Relaxed surfaces of B9Ru14 (P-6)

Miller indices refer to the conventional cell with roughly a = 7.5 Å, c = 15.5 Å. A slab's termination, or an adsorbate's site, needn't be the most stable one. Unless it was free, the lattice is the bulk crystal's, which may come from another functional.

A (0001) slab (27 B and 42 Ru atoms), relaxed in r2SCAN with the first 28 atoms held:
69
Lattice="7.4722 0 0 -3.7361 6.4711 0 0 0 27.8447" pbc="T T F"
B 3.201 0.617 11.469
B 0.536 1.541 11.469
B 5.338 2.463 11.469
B 2.67 3.391 11.469
B 0 4.314 11.469
B -2.67 5.236 11.469
B 2.134 6.165 11.469
Ru 0 0 12.897
Ru 4.802 0.924 12.897
Ru 2.136 1.85 12.897
Ru -0.533 2.773 12.897
Ru 4.271 3.696 12.897
Ru 1.601 4.623 12.897
Ru -1.068 5.547 12.897
B 3.197 0.616 14.368
B 0.537 1.546 14.358
B 5.34 2.46 14.368
B 2.671 3.395 14.368
B 0 4.314 14.358
B -2.666 5.233 14.358
B 2.129 6.163 14.358
Ru 0 0 15.724
Ru 4.802 0.918 15.728
Ru 2.13 1.853 15.728
Ru -0.527 2.771 15.729
Ru 4.276 3.699 15.728
Ru 1.6 4.629 15.729
Ru -1.073 5.542 15.729
Ru 0 0 7.25
Ru 4.804 0.925 7.25
Ru 2.135 1.849 7.25
Ru -0.534 2.773 7.25
Ru 4.27 3.698 7.25
Ru 1.601 4.622 7.25
Ru -1.068 5.547 7.25
B 3.202 0.616 8.538
B 0.534 1.54 8.538
B 5.338 2.465 8.538
B 2.668 3.39 8.538
B 0 4.314 8.537
B -2.669 5.238 8.538
B 2.135 6.163 8.538
Ru 0 0 10.05
Ru 4.803 0.924 10.05
Ru 2.135 1.849 10.05
Ru -0.533 2.773 10.051
Ru 4.27 3.697 10.05
Ru 1.601 4.623 10.051
Ru -1.068 5.546 10.051
Ru 3.197 0.61 17.823
Ru 0.521 1.491 17.822
Ru 5.346 2.463 17.823
Ru 2.666 3.398 17.823
Ru 0 4.314 17.83
Ru -2.705 5.275 17.822
Ru 2.185 6.176 17.822
B 4.834 0.916 19.249
B 2.113 1.827 19.249
B -0.509 2.742 19.25
B 4.262 3.728 19.249
B 1.616 4.659 19.25
B -1.107 5.541 19.25
Ru 3.198 0.6 20.541
Ru 0.522 1.469 20.513
Ru 5.354 2.469 20.541
Ru 2.657 3.402 20.541
Ru 0 4.314 20.55
Ru -2.725 5.284 20.513
Ru 2.203 6.189 20.513

A (10-10) slab (54 B and 84 Ru atoms), relaxed in r2SCAN with the first 50 atoms held:
138
Lattice="7.4722 0 0 0 15.5335 0 0 0 26.7443" pbc="T T F"
Ru 4.774 1.399 11.183
B 4.807 4.878 11.221
B 4.802 7.767 11.218
B 4.807 10.655 11.221
Ru 4.774 14.135 11.183
B 1.626 0 11.789
Ru 1.6 3.507 11.825
Ru 1.601 6.339 11.832
Ru 1.601 9.194 11.832
Ru 1.6 12.026 11.825
Ru 0 1.387 12.14
B 0 4.878 12.14
B 0 7.767 12.14
B 0 10.655 12.14
Ru 0 14.147 12.14
B 4.27 0 12.712
Ru 4.276 3.508 12.755
Ru 4.271 6.339 12.758
Ru 4.271 9.195 12.758
Ru 4.276 12.026 12.755
Ru 2.668 1.387 13.055
B 2.671 4.868 13.059
B 2.67 7.767 13.063
B 2.671 10.665 13.059
Ru 2.668 14.146 13.055
B 6.963 0 13.724
Ru 6.945 3.507 13.683
Ru 6.939 6.339 13.681
Ru 6.939 9.194 13.681
Ru 6.945 12.026 13.683
Ru 5.346 1.387 13.993
B 5.34 4.868 13.994
B 5.338 7.767 13.991
B 5.34 10.665 13.994
Ru 5.346 14.146 13.993
B 2.096 0 14.627
Ru 2.13 3.508 14.601
Ru 2.136 6.339 14.604
Ru 2.136 9.195 14.604
Ru 2.13 12.026 14.601
B 0.537 4.878 14.908
B 0.536 7.767 14.914
B 0.537 10.655 14.908
Ru 0.52 1.399 14.955
Ru 0.52 14.135 14.955
Ru 4.802 3.508 15.536
Ru 4.802 6.339 15.53
Ru 4.802 9.195 15.53
Ru 4.802 12.026 15.536
B 4.842 0 15.552
Ru 3.209 6.298 7.217
Ru 3.209 9.235 7.217
Ru 3.207 3.475 7.38
Ru 3.207 12.058 7.38
Ru 1.552 1.482 7.627
B 1.78 4.846 7.637
B 1.78 10.688 7.637
Ru 1.552 14.052 7.627
B 1.928 7.767 7.759
Ru 5.851 3.46 8.193
Ru 5.857 6.348 8.151
Ru 5.857 9.185 8.151
Ru 5.851 12.073 8.193
B 2.747 0 8.285
B 4.294 7.767 8.325
B 5.785 0 8.362
B 4.345 4.896 8.371
B 4.345 10.638 8.371
Ru 4.277 1.364 8.606
Ru 4.277 14.169 8.606
B 1.05 0 9.015
Ru 1.042 6.339 9.038
Ru 1.042 9.194 9.038
Ru 1.026 3.554 9.098
Ru 1.026 11.979 9.098
B 6.864 4.879 9.294
B 6.901 7.767 9.294
B 6.864 10.655 9.294
Ru 6.956 1.386 9.404
Ru 6.956 14.147 9.404
Ru 3.753 3.524 9.989
Ru 3.747 6.344 9.957
Ru 3.747 9.189 9.957
Ru 3.753 12.01 9.989
Ru 2.172 1.397 10.27
B 2.147 4.9 10.283
B 2.14 7.767 10.26
B 2.147 10.634 10.283
Ru 2.172 14.137 10.27
B 6.349 0 10.918
Ru 6.4 3.51 10.908
Ru 6.411 6.344 10.896
Ru 6.411 9.189 10.896
Ru 6.4 12.023 10.908
Ru 3.196 1.396 15.843
B 3.205 4.884 15.834
B 3.205 10.65 15.834
Ru 3.196 14.138 15.843
B 3.204 7.767 15.857
Ru 0.006 3.517 16.444
Ru 0.006 12.016 16.444
Ru 0.008 6.349 16.475
Ru 0.008 9.185 16.475
Ru 5.886 1.405 16.77
B 5.875 4.9 16.762
B 5.863 7.767 16.802
B 5.875 10.633 16.762
Ru 5.886 14.128 16.77
Ru 2.634 3.556 17.358
Ru 2.654 6.352 17.405
Ru 2.654 9.181 17.405
Ru 2.634 11.977 17.358
B 2.687 0 17.462
Ru 1.072 1.354 17.554
Ru 1.072 14.18 17.554
B 1.032 4.896 17.772
B 1.038 7.767 17.818
B 1.032 10.637 17.772
B 7.067 0 18.19
B 5.202 0 18.35
Ru 5.314 3.583 18.284
Ru 5.314 11.95 18.284
Ru 5.325 6.339 18.357
B 3.804 7.767 18.413
Ru 5.325 9.194 18.357
Ru 3.74 1.446 18.507
B 3.749 4.866 18.482
B 3.749 10.668 18.482
Ru 3.74 14.088 18.507
Ru 0.526 3.438 19.12
Ru 0.526 12.096 19.12
Ru 0.517 6.299 19.277
B 6.608 7.767 19.275
Ru 0.517 9.234 19.277
Ru 6.34 1.442 19.391
B 6.572 4.814 19.378
B 6.572 10.72 19.378
Ru 6.34 14.091 19.391

A (10-11) slab (54 B and 84 Ru atoms), relaxed in r2SCAN with the first 51 atoms held:
138
Lattice="7.4722 0 0 3.7361 16.8274 0 0 0 26.2693" pbc="T T F"
B 5.832 12.553 11.048
Ru 9.082 14.077 10.996
Ru 6.404 5.643 11.15
B 2.129 7.229 11.143
Ru 3.736 8.609 11.384
B 2.671 0.822 11.473
Ru 10.681 16.154 11.525
Ru 6.931 10.805 11.637
B 7.472 3.852 11.739
Ru 4.271 2.296 11.76
B 8.578 12.197 11.902
Ru 4.256 13.718 11.889
Ru 1.601 5.288 12.003
B 4.807 6.871 12.001
Ru 6.399 8.255 12.243
B 5.34 0.463 12.335
Ru 5.866 15.801 12.372
Ru 9.65 10.444 12.472
Ru 6.939 1.941 12.613
B 2.67 3.496 12.591
Ru 6.931 13.366 12.704
B 7.472 6.518 12.85
Ru 4.271 4.932 12.858
Ru 9.072 7.904 13.086
B 0.537 0.121 13.183
Ru 8.538 15.441 13.236
Ru 4.774 10.098 13.304
B 5.338 3.14 13.447
Ru 2.136 1.586 13.464
Ru 9.65 13.027 13.548
B 6.355 11.495 13.587
Ru 6.939 4.576 13.71
B 2.671 6.174 13.702
Ru 4.276 7.547 13.944
B 6.933 16.581 14.038
Ru 3.736 15.092 14.085
Ru 7.472 9.741 14.192
Ru 4.802 1.23 14.319
B 8.008 2.785 14.299
B 9.099 11.156 14.401
Ru 4.774 12.68 14.38
Ru 2.136 4.222 14.562
B 5.34 5.814 14.565
Ru 6.945 7.19 14.801
Ru 6.399 14.731 14.941
B 9.601 16.235 14.895
Ru 2.668 9.389 15.037
Ru 7.472 0.874 15.172
B 3.201 2.43 15.152
B 4.27 10.801 15.254
Ru 7.472 12.301 15.259
Ru 1.114 0.937 7.472
Ru 8.601 12.615 7.534
B 6.968 2.135 7.584
Ru 5.93 4.011 7.581
Ru 5.972 15.404 7.714
Ru 3.234 7.065 7.834
B 10.1 13.947 7.797
B 5.284 2.118 8.029
B 4.29 5.24 7.963
Ru 3.776 0.663 8.219
Ru 8.011 10.119 8.155
Ru 1.075 3.69 8.342
B 2.575 5.167 8.311
Ru 3.699 12.25 8.323
B 9.1 8.33 8.35
B 5.353 13.535 8.377
Ru 8.539 15.154 8.503
Ru 5.871 6.691 8.6
B 7.364 8.168 8.568
B 2.173 1.945 8.843
Ru 6.434 0.417 8.892
Ru 3.165 9.688 8.899
Ru 3.757 3.421 9.103
B 6.955 4.939 9.088
Ru 6.347 11.865 9.095
B 4.282 7.949 9.333
B 7.964 13.235 9.32
Ru 3.796 14.801 9.281
Ru 8.533 6.414 9.377
Ru 5.823 9.336 9.623
Ru 1.611 0.039 9.825
B 4.854 1.532 9.805
Ru 6.412 3.025 10.039
B 2.109 4.544 10.019
Ru 9.086 11.51 9.987
Ru 6.394 14.429 10.136
B 3.24 12.897 10.202
Ru 3.729 6.008 10.285
B 6.885 7.593 10.293
Ru 8.559 8.967 10.531
B 7.438 1.183 10.603
Ru 8.02 16.516 10.703
Ru 1.606 2.649 10.897
B 4.785 4.201 10.865
Ru 4.268 11.132 10.857
Ru 4.812 3.868 15.42
B 7.996 5.446 15.429
Ru 2.134 6.848 15.638
Ru 9.061 14.399 15.794
B 4.79 15.878 15.779
Ru 5.31 9.025 15.896
Ru 2.663 0.521 16.029
B 5.867 2.068 16.038
Ru 10.129 11.97 16.09
B 6.912 10.412 16.16
Ru 7.482 3.499 16.288
B 3.208 5.08 16.276
Ru 4.824 6.504 16.496
Ru 4.256 14.027 16.661
B 7.465 15.546 16.664
Ru 8.018 8.671 16.767
Ru 5.349 0.153 16.888
B 1.063 1.692 16.958
Ru 5.326 11.583 16.963
Ru 2.678 3.12 17.136
B 9.566 10.026 17.11
B 5.918 4.708 17.188
Ru 7.533 6.114 17.339
Ru 3.294 8.373 17.542
Ru 6.939 13.659 17.466
B 10.121 15.167 17.485
B 3.736 1.337 17.704
Ru 7.999 11.321 17.676
Ru 4.273 16.567 17.743
Ru 5.326 2.741 17.983
B 1.074 4.427 17.982
Ru 2.681 5.771 18.102
B 4.87 9.809 18.085
Ru 5.915 8.076 18.247
Ru 9.532 13.342 18.233
B 5.416 14.855 18.216
B 6.546 1.107 18.406
Ru 3.24 11.018 18.434
Ru 6.898 16.205 18.497
B 3.882 4.197 18.586
Ru 7.973 2.435 18.757
Ru 5.287 5.535 18.888
